Relaxed structures: C2/m NbSb2(001) on I-42d CdSnP2(110)

8 cells of NbSb2(001) on 3 of CdSnP2(110), with [010] along [1-11]; the film is strained by −0.4% and −3.0% in the plane and +1.2% along its normal. The learned potential PET-MAD placed the film on the substrate, for up to three pairs of terminations. DFT then relaxed up to 6 Å on each side of the interface, with the rest of the substrate held and the rest of the film rigid, and the same atoms of each slab alone.

The interface (33 Cd, 32 Nb, 66 P, 64 Sb and 33 Sn atoms), relaxed in r2SCAN+rVV10:
228
Lattice="7.1345 0 0 0.4251 20.3249 0 0 0 50.4" pbc="T T F"
P 2.388 6.079 7.198
P 7.286 12.854 7.198
P 5.05 19.629 7.198
P 6.999 2.598 7.471
P 4.763 9.373 7.471
P 2.526 16.148 7.471
Sn 6.722 0.167 7.995
Cd 2.161 3.69 7.972
Sn 4.486 6.942 7.995
Cd 7.059 10.465 7.972
Sn 2.249 13.717 7.995
Cd 4.822 17.24 7.972
Cd 1.385 6.757 9.508
Cd 6.283 13.532 9.508
Cd 4.047 20.307 9.508
Sn 5.981 3.425 9.624
P 6.081 5.945 9.62
Sn 3.744 10.2 9.624
P 3.844 12.72 9.62
Sn 1.508 16.975 9.624
P 1.608 19.495 9.62
P 3.621 2.551 9.706
P 1.384 9.326 9.706
P 6.283 16.101 9.706
P 7.174 2.584 11.701
P 2.462 5.911 11.734
P 4.938 9.359 11.701
P 7.361 12.686 11.734
P 2.701 16.134 11.701
P 5.124 19.461 11.734
Cd 7.121 0.014 11.767
Sn 2.427 3.386 11.756
Cd 4.885 6.789 11.767
Sn 7.325 10.161 11.756
Cd 2.648 13.564 11.767
Sn 5.088 16.936 11.756
Sn 3.567 0 13.825
P 3.601 2.514 13.792
Cd 6.016 3.387 13.825
Sn 1.331 6.775 13.825
P 1.365 9.289 13.792
Cd 3.78 10.162 13.825
Sn 6.229 13.55 13.825
P 6.263 16.064 13.792
Cd 1.543 16.937 13.825
P 6.089 5.955 13.858
P 3.852 12.73 13.858
P 1.616 19.505 13.858
Sn 0 0 15.915
P 7.168 2.514 15.948
Cd 2.449 3.387 15.915
P 2.521 5.955 15.882
Sn 4.898 6.775 15.915
P 4.932 9.289 15.948
Cd 0.213 10.162 15.915
P 0.285 12.73 15.882
Sn 2.662 13.55 15.915
P 2.696 16.064 15.948
Cd 5.111 16.937 15.915
P 5.183 19.505 15.882
Cd 3.567 0 18.005
P 3.64 2.567 18.038
Sn 6.016 3.387 18.005
P 6.05 5.901 17.972
Cd 1.331 6.775 18.005
P 1.403 9.342 18.038
Sn 3.78 10.162 18.005
P 3.814 12.676 17.972
Cd 6.229 13.55 18.005
P 6.301 16.117 18.038
Sn 1.543 16.937 18.005
P 1.577 19.451 17.972
Cd 0 0 20.095
P 0.072 2.567 20.062
Sn 2.449 3.387 20.095
P 2.483 5.901 20.128
Cd 4.898 6.775 20.095
P 4.971 9.342 20.062
Sn 0.213 10.162 20.095
P 7.381 12.676 20.128
Cd 2.662 13.55 20.095
P 2.734 16.117 20.062
Sn 5.111 16.937 20.095
P 5.145 19.451 20.128
Sn 3.567 0 22.185
P 3.601 2.514 22.152
Cd 6.016 3.387 22.185
P 6.089 5.955 22.218
Sn 1.331 6.775 22.185
P 1.365 9.289 22.152
Cd 3.78 10.162 22.185
P 3.852 12.73 22.218
Sn 6.229 13.55 22.185
P 6.263 16.064 22.152
Cd 1.543 16.937 22.185
P 1.616 19.505 22.218
Sn 7.095 0.132 24.189
Cd 2.406 3.416 24.222
Sn 4.881 6.799 24.195
Cd 7.33 10.265 24.2
Sn 2.643 13.583 24.242
P 5.244 19.381 24.185
P 7.108 2.63 24.346
P 2.497 5.982 24.274
P 4.954 9.296 24.29
P 2.719 16.088 24.339
P 7.365 12.838 24.385
Cd 5.211 16.74 24.431
Cd 3.575 0.231 26.032
P 1.619 19.536 26.149
Sn 3.642 10.13 26.248
P 3.936 12.616 26.158
P 3.722 2.712 26.302
P 6.004 6.03 26.265
P 1.296 9.268 26.273
Cd 1.345 6.708 26.506
Sn 1.822 16.999 26.54
Sn 6.156 3.458 26.685
Cd 6.37 13.055 26.93
P 6.344 16.642 26.889
Cd 4.482 7.144 28.008
Sn 1.953 2.782 28.122
Cd 2.387 12.859 28.119
Sn 4.298 17.757 28.085
Sn 0.489 10.652 28.206
Cd 0.553 20.181 28.315
P 6.058 15.145 28.527
P 4.021 0.011 28.742
P 2.132 5.32 28.671
P 2.307 15.329 28.66
P 4.09 9.714 28.774
P 5.729 4.751 29.065
Nb 2.141 0.754 30.343
Nb 5.787 10.77 30.336
Nb 0.616 15.898 30.324
Nb 4.192 15.903 30.282
Nb 0.374 5.752 30.416
Nb 2.377 10.772 30.371
Nb 5.576 0.654 30.477
Nb 3.974 5.672 30.454
Sb 0.527 12.978 30.93
Sb 4.116 12.992 30.918
Sb 2.412 18.132 30.92
Sb 0.269 2.85 30.964
Sb 3.878 2.873 31.034
Sb 2.208 7.95 30.961
Sb 5.801 7.936 31.046
Sb 6.005 18.107 30.962
Sb 0.502 10.142 32.535
Sb 2.392 15.217 32.529
Sb 2.142 5.05 32.626
Sb 4.067 10.139 32.604
Sb 5.944 15.213 32.551
Sb 0.727 20.308 32.575
Sb 4.235 20.299 32.602
Sb 5.749 5.059 32.694
Nb 2.324 12.331 33.139
Nb 4.192 17.41 33.139
Nb 2.082 2.154 33.186
Nb 5.645 2.161 33.186
Nb 0.422 7.248 33.213
Nb 3.981 7.252 33.18
Nb 5.866 12.318 33.159
Nb 0.636 17.401 33.175
Sb 0.308 3.086 35.179
Sb 3.876 3.086 35.179
Sb 2.198 8.167 35.179
Sb 5.766 8.167 35.179
Sb 0.521 13.248 35.179
Sb 4.088 13.248 35.179
Sb 2.411 18.329 35.179
Sb 5.978 18.329 35.179
Sb 2.08 0.699 35.682
Sb 5.648 0.699 35.682
Sb 0.403 5.781 35.682
Sb 3.97 5.781 35.682
Sb 2.293 10.862 35.682
Sb 5.86 10.862 35.682
Sb 0.616 15.943 35.682
Sb 4.183 15.943 35.682
Nb 0.298 1.59 37.69
Nb 3.866 1.59 37.69
Nb 2.188 6.672 37.69
Nb 5.756 6.672 37.69
Nb 0.511 11.753 37.69
Nb 4.078 11.753 37.69
Nb 2.401 16.834 37.69
Nb 5.968 16.834 37.69
Sb 2.117 3.789 38.29
Sb 5.684 3.789 38.29
Sb 0.44 8.87 38.29
Sb 4.007 8.87 38.29
Sb 2.33 13.951 38.29
Sb 5.897 13.951 38.29
Sb 0.652 19.032 38.29
Sb 4.22 19.032 38.29
Sb 2.074 0.95 39.928
Sb 5.641 0.95 39.928
Sb 0.396 6.031 39.928
Sb 3.963 6.031 39.928
Sb 2.286 11.113 39.928
Sb 5.853 11.113 39.928
Sb 0.609 16.194 39.928
Sb 4.176 16.194 39.928
Nb 0.322 3.147 40.497
Nb 3.889 3.147 40.497
Nb 2.211 8.229 40.497
Nb 5.779 8.229 40.497
Nb 0.534 13.31 40.497
Nb 4.101 13.31 40.497
Nb 2.424 18.391 40.497
Nb 5.991 18.391 40.497
Sb 2.107 4.164 42.474
Sb 5.674 4.164 42.474
Sb 0.43 9.245 42.474
Sb 3.997 9.245 42.474
Sb 2.32 14.326 42.474
Sb 5.887 14.326 42.474
Sb 0.642 19.408 42.474
Sb 4.21 19.408 42.474
Sb 0.312 1.983 43.224
Sb 3.879 1.983 43.224
Sb 2.202 7.064 43.224
Sb 5.769 7.064 43.224
Sb 0.524 12.145 43.224
Sb 4.092 12.145 43.224
Sb 2.414 17.226 43.224
Sb 5.982 17.226 43.224

The strained slab of C2/m NbSb2(001) alone (32 Nb and 64 Sb atoms), relaxed in r2SCAN+rVV10:
96
Lattice="7.1345 0 0 0.4251 20.3249 0 0 0 25.6" pbc="T T F"
Sb 0.325 2.981 6.486
Sb 3.893 2.981 6.486
Sb 2.216 8.062 6.487
Sb 5.783 8.063 6.486
Sb 0.538 13.144 6.486
Sb 4.105 13.144 6.486
Sb 2.428 18.225 6.486
Sb 5.995 18.225 6.486
Nb 2.092 0.83 6.585
Nb 5.659 0.829 6.585
Nb 0.414 5.911 6.585
Nb 3.982 5.911 6.585
Nb 2.304 10.992 6.585
Nb 5.872 10.992 6.585
Nb 0.627 16.073 6.585
Nb 4.194 16.073 6.585
Sb 2.192 5.036 8.537
Sb 5.76 5.036 8.538
Sb 0.515 10.117 8.537
Sb 4.082 10.117 8.537
Sb 2.405 15.199 8.537
Sb 5.972 15.199 8.537
Sb 0.728 20.28 8.537
Sb 4.295 20.28 8.537
Nb 2.104 2.165 8.946
Nb 5.671 2.165 8.945
Nb 0.427 7.246 8.946
Nb 3.994 7.246 8.946
Nb 2.317 12.327 8.945
Nb 5.884 12.327 8.946
Nb 0.639 17.408 8.946
Nb 4.207 17.408 8.946
Sb 0.325 3.081 11.031
Sb 3.892 3.081 11.031
Sb 2.214 8.162 11.031
Sb 5.782 8.162 11.031
Sb 0.537 13.243 11.031
Sb 4.104 13.243 11.031
Sb 2.427 18.324 11.031
Sb 5.994 18.324 11.031
Sb 2.097 0.695 11.534
Sb 5.664 0.695 11.534
Sb 0.419 5.776 11.534
Sb 3.987 5.776 11.534
Sb 2.309 10.857 11.534
Sb 5.876 10.857 11.534
Sb 0.632 15.938 11.534
Sb 4.199 15.938 11.534
Nb 0.315 1.585 13.542
Nb 3.882 1.585 13.542
Nb 2.205 6.667 13.542
Nb 5.772 6.667 13.542
Nb 0.527 11.748 13.542
Nb 4.094 11.748 13.542
Nb 2.417 16.829 13.542
Nb 5.984 16.829 13.542
Sb 2.133 3.784 14.142
Sb 5.701 3.784 14.142
Sb 0.456 8.865 14.142
Sb 4.023 8.865 14.142
Sb 2.346 13.946 14.142
Sb 5.913 13.946 14.142
Sb 0.668 19.027 14.142
Sb 4.236 19.027 14.142
Sb 2.09 0.945 15.78
Sb 5.657 0.945 15.78
Sb 0.412 6.026 15.78
Sb 3.98 6.026 15.78
Sb 2.302 11.108 15.78
Sb 5.869 11.108 15.78
Sb 0.625 16.189 15.78
Sb 4.192 16.189 15.78
Nb 0.338 3.143 16.349
Nb 3.905 3.143 16.349
Nb 2.228 8.224 16.349
Nb 5.795 8.224 16.349
Nb 0.55 13.305 16.349
Nb 4.117 13.305 16.349
Nb 2.44 18.386 16.349
Nb 6.007 18.386 16.349
Sb 2.123 4.159 18.326
Sb 5.69 4.159 18.326
Sb 0.446 9.24 18.326
Sb 4.013 9.24 18.326
Sb 2.336 14.321 18.326
Sb 5.903 14.321 18.326
Sb 0.658 19.403 18.326
Sb 4.226 19.403 18.326
Sb 0.328 1.978 19.076
Sb 3.895 1.978 19.076
Sb 2.218 7.059 19.076
Sb 5.785 7.059 19.076
Sb 0.54 12.14 19.076
Sb 4.108 12.14 19.076
Sb 2.43 17.221 19.076
Sb 5.998 17.221 19.076

The interface (33 Cd, 32 Nb, 66 P, 64 Sb and 33 Sn atoms), relaxed in r2SCAN+rVV10:
228
Lattice="7.1345 0 0 0.4251 20.3249 0 0 0 51.2" pbc="T T F"
P 2.388 6.079 6.889
P 7.286 12.854 6.889
P 5.05 19.629 6.889
P 6.999 2.598 7.162
P 4.763 9.373 7.162
P 2.526 16.148 7.162
Sn 6.722 0.167 7.686
Cd 2.161 3.69 7.663
Sn 4.486 6.942 7.686
Cd 7.059 10.465 7.663
Sn 2.249 13.717 7.686
Cd 4.822 17.24 7.663
Cd 1.385 6.757 9.199
Cd 6.283 13.532 9.199
Cd 4.047 20.307 9.199
Sn 5.981 3.425 9.316
P 6.081 5.945 9.311
Sn 3.744 10.2 9.316
P 3.844 12.72 9.311
Sn 1.508 16.975 9.316
P 1.608 19.495 9.311
P 3.621 2.551 9.398
P 1.384 9.326 9.398
P 6.283 16.101 9.398
P 7.174 2.584 11.393
Sn 2.427 3.386 11.447
P 2.462 5.911 11.425
P 4.938 9.359 11.393
Sn 7.325 10.161 11.447
P 7.361 12.686 11.425
P 2.701 16.134 11.393
Sn 5.088 16.936 11.447
P 5.124 19.461 11.425
Cd 7.121 0.014 11.459
Cd 4.885 6.789 11.459
Cd 2.648 13.564 11.459
Sn 3.567 0 13.517
P 3.601 2.514 13.484
Cd 6.016 3.387 13.517
P 6.089 5.955 13.55
Sn 1.331 6.775 13.517
P 1.365 9.289 13.484
Cd 3.78 10.162 13.517
P 3.852 12.73 13.55
Sn 6.229 13.55 13.517
P 6.263 16.064 13.484
Cd 1.543 16.937 13.517
P 1.616 19.505 13.55
Sn 0 0 15.607
P 7.168 2.514 15.64
Cd 2.449 3.387 15.607
P 2.521 5.955 15.574
Sn 4.898 6.775 15.607
P 4.932 9.289 15.64
Cd 0.213 10.162 15.607
P 0.285 12.73 15.574
Sn 2.662 13.55 15.607
P 2.696 16.064 15.64
Cd 5.111 16.937 15.607
P 5.183 19.505 15.574
Cd 3.567 0 17.697
P 3.64 2.567 17.73
Sn 6.016 3.387 17.697
P 6.05 5.901 17.664
Cd 1.331 6.775 17.697
P 1.403 9.342 17.73
Sn 3.78 10.162 17.697
P 3.814 12.676 17.664
Cd 6.229 13.55 17.697
P 6.301 16.117 17.73
Sn 1.543 16.937 17.697
P 1.577 19.451 17.664
Cd 0 0 19.787
P 0.072 2.567 19.754
Sn 2.449 3.387 19.787
P 2.483 5.901 19.82
Cd 4.898 6.775 19.787
P 4.971 9.342 19.754
Sn 0.213 10.162 19.787
P 7.381 12.676 19.82
Cd 2.662 13.55 19.787
P 2.734 16.117 19.754
Sn 5.111 16.937 19.787
P 5.145 19.451 19.82
P 3.601 2.514 21.844
P 1.365 9.289 21.844
P 6.263 16.064 21.844
Sn 3.567 0 21.877
Cd 6.016 3.387 21.877
P 6.089 5.955 21.91
Sn 1.331 6.775 21.877
Cd 3.78 10.162 21.877
P 3.852 12.73 21.91
Sn 6.229 13.55 21.877
Cd 1.543 16.937 21.877
P 1.616 19.505 21.91
Sn 7.117 0.018 23.936
P 2.527 5.967 23.942
Cd 7.321 10.179 23.926
Cd 5.103 16.944 23.935
P 5.167 19.5 23.923
P 7.162 2.535 24.026
Cd 2.437 3.406 23.951
Sn 4.911 6.772 23.955
P 4.915 9.294 24.004
P 0.277 12.759 23.992
Sn 2.666 13.59 23.964
P 2.681 16.104 24.038
Cd 3.502 0.115 25.944
P 6.101 5.918 25.978
P 1.381 9.209 26.002
Sn 3.704 10.189 26.023
P 3.854 12.696 25.99
P 1.55 19.481 25.999
P 3.67 2.642 26.062
Cd 6.239 13.668 26.137
P 6.256 16.229 26.096
Sn 1.519 16.956 26.119
Sn 6.085 3.382 26.168
Cd 1.406 6.619 26.181
Cd 6.739 0.193 27.718
Sn 7.118 10.388 27.675
Cd 4.855 6.943 27.931
P 2.843 16 28.112
P 4.774 9.562 28.204
Cd 2.758 13.339 28.213
Sn 5.129 17.224 28.15
P 4.791 19.741 28.232
Sn 2.536 3.171 28.258
P 2.59 5.729 28.269
P 7.144 2.691 28.368
P 7.39 12.822 28.426
Sb 3.851 1.141 30.197
Sb 4.105 11.568 30.249
Sb 5.986 15.564 30.223
Sb 5.907 5.935 30.29
Sb 0.518 10.986 30.336
Sb 2.362 17.001 30.439
Sb 0.878 20.246 30.411
Sb 2.227 6.899 30.47
Nb 4.015 5.642 32.33
Nb 2.387 10.706 32.334
Nb 5.802 10.735 32.344
Nb 0.646 15.755 32.311
Nb 4.185 15.797 32.311
Nb 2.146 0.572 32.439
Nb 5.676 0.585 32.376
Nb 0.46 5.662 32.359
Sb 2.211 3.456 32.803
Sb 2.409 13.587 32.834
Sb 4.311 18.68 32.849
Sb 5.772 3.435 32.88
Sb 0.479 8.541 32.875
Sb 4.092 8.508 32.916
Sb 5.959 13.58 32.91
Sb 0.682 18.624 32.947
Sb 2.238 6.328 34.533
Sb 5.81 6.319 34.526
Sb 0.546 11.401 34.494
Sb 2.438 16.472 34.511
Sb 5.997 16.47 34.496
Sb 0.333 1.248 34.556
Sb 3.924 1.264 34.562
Sb 4.099 11.403 34.552
Nb 0.42 4.122 35.1
Nb 4 4.143 35.093
Nb 2.297 9.214 35.095
Nb 5.872 9.219 35.111
Nb 0.633 14.296 35.09
Nb 4.185 14.296 35.075
Nb 2.523 19.382 35.053
Nb 6.081 19.386 35.086
Sb 2.199 3.22 37.111
Sb 5.766 3.22 37.111
Sb 0.522 8.301 37.111
Sb 4.089 8.301 37.111
Sb 2.412 13.383 37.111
Sb 5.979 13.383 37.111
Sb 0.734 18.464 37.111
Sb 4.302 18.464 37.111
Sb 2.104 0.525 37.615
Sb 5.672 0.525 37.615
Sb 0.427 5.606 37.615
Sb 3.994 5.606 37.615
Sb 2.317 10.688 37.615
Sb 5.884 10.688 37.615
Sb 0.639 15.769 37.615
Sb 4.207 15.769 37.615
Nb 2.212 4.681 39.61
Nb 5.779 4.681 39.61
Nb 0.534 9.762 39.61
Nb 4.101 9.762 39.61
Nb 2.424 14.843 39.61
Nb 5.991 14.843 39.61
Nb 0.747 19.924 39.61
Nb 4.314 19.924 39.61
Sb 0.395 2.468 40.19
Sb 3.962 2.468 40.19
Sb 2.285 7.549 40.19
Sb 5.852 7.549 40.19
Sb 0.608 12.631 40.19
Sb 4.175 12.631 40.19
Sb 2.497 17.712 40.19
Sb 6.065 17.712 40.19
Sb 2.11 0.228 41.887
Sb 5.677 0.228 41.887
Sb 0.433 5.309 41.887
Sb 4 5.309 41.887
Sb 2.323 10.391 41.887
Sb 5.89 10.391 41.887
Sb 0.645 15.472 41.887
Sb 4.213 15.472 41.887
Nb 2.185 3.087 42.387
Nb 5.752 3.087 42.387
Nb 0.508 8.168 42.387
Nb 4.075 8.168 42.387
Nb 2.398 13.25 42.387
Nb 5.965 13.25 42.387
Nb 0.72 18.331 42.387
Nb 4.287 18.331 42.387
Sb 0.4 2.231 44.355
Sb 3.967 2.231 44.355
Sb 2.29 7.312 44.355
Sb 5.857 7.312 44.355
Sb 0.612 12.393 44.355
Sb 4.18 12.393 44.355
Sb 2.502 17.474 44.355
Sb 6.069 17.474 44.355

The strained slab of C2/m NbSb2(001) alone (32 Nb and 64 Sb atoms), relaxed in r2SCAN+rVV10:
96
Lattice="7.1345 0 0 0.4251 20.3249 0 0 0 28" pbc="T T F"
Sb 0.384 0.028 7.031
Sb 5.751 5.176 7.034
Sb 0.596 10.192 7.031
Sb 5.963 15.336 7.034
Sb 3.953 1.684 7.104
Sb 2.175 6.806 7.117
Sb 4.166 11.848 7.105
Sb 2.387 16.967 7.117
Nb 2.229 0.634 8.98
Nb 5.612 0.56 8.98
Nb 0.524 5.647 8.988
Nb 3.905 5.716 8.985
Nb 5.824 10.722 8.98
Nb 2.442 10.797 8.98
Nb 0.737 15.809 8.988
Nb 4.118 15.878 8.985
Sb 5.761 3.403 9.468
Sb 2.208 3.458 9.524
Sb 0.528 8.486 9.5
Sb 4.088 8.537 9.525
Sb 2.421 13.62 9.524
Sb 5.973 13.566 9.469
Sb 0.74 18.648 9.5
Sb 4.301 18.7 9.525
Sb 0.348 1.266 11.14
Sb 5.805 6.348 11.14
Sb 0.561 11.428 11.14
Sb 6.018 16.511 11.14
Sb 3.923 1.262 11.227
Sb 2.231 6.342 11.234
Sb 4.136 11.424 11.227
Sb 2.444 16.504 11.234
Nb 0.421 4.165 11.711
Nb 4 4.157 11.688
Nb 2.315 9.242 11.694
Nb 5.888 9.245 11.714
Nb 0.633 14.327 11.711
Nb 4.213 14.32 11.689
Nb 2.527 19.405 11.694
Nb 6.1 19.408 11.714
Sb 2.21 3.244 13.734
Sb 5.777 3.244 13.734
Sb 0.532 8.325 13.734
Sb 4.099 8.325 13.734
Sb 2.422 13.407 13.734
Sb 5.989 13.407 13.734
Sb 0.745 18.488 13.734
Sb 4.312 18.488 13.734
Sb 2.115 0.549 14.238
Sb 5.682 0.549 14.238
Sb 0.437 5.63 14.238
Sb 4.005 5.63 14.238
Sb 2.327 10.712 14.238
Sb 5.895 10.712 14.238
Sb 0.65 15.793 14.238
Sb 4.217 15.793 14.238
Nb 2.222 4.705 16.233
Nb 5.789 4.705 16.233
Nb 0.545 9.786 16.233
Nb 4.112 9.786 16.233
Nb 2.434 14.867 16.233
Nb 6.002 14.867 16.233
Nb 0.757 19.948 16.233
Nb 4.325 19.948 16.233
Sb 0.405 2.492 16.813
Sb 3.973 2.492 16.813
Sb 2.295 7.573 16.813
Sb 5.862 7.573 16.813
Sb 0.618 12.655 16.813
Sb 4.185 12.655 16.813
Sb 2.508 17.736 16.813
Sb 6.075 17.736 16.813
Sb 2.12 0.252 18.509
Sb 5.688 0.252 18.509
Sb 0.443 5.333 18.509
Sb 4.01 5.333 18.509
Sb 2.333 10.415 18.509
Sb 5.9 10.415 18.509
Sb 0.656 15.496 18.509
Sb 4.223 15.496 18.509
Nb 2.195 3.111 19.01
Nb 5.763 3.111 19.01
Nb 0.518 8.192 19.01
Nb 4.085 8.192 19.01
Nb 2.408 13.274 19.01
Nb 5.975 13.274 19.01
Nb 0.731 18.355 19.01
Nb 4.298 18.355 19.01
Sb 0.41 2.255 20.978
Sb 3.977 2.255 20.978
Sb 2.3 7.336 20.978
Sb 5.867 7.336 20.978
Sb 0.623 12.417 20.978
Sb 4.19 12.417 20.978
Sb 2.513 17.498 20.978
Sb 6.08 17.498 20.978
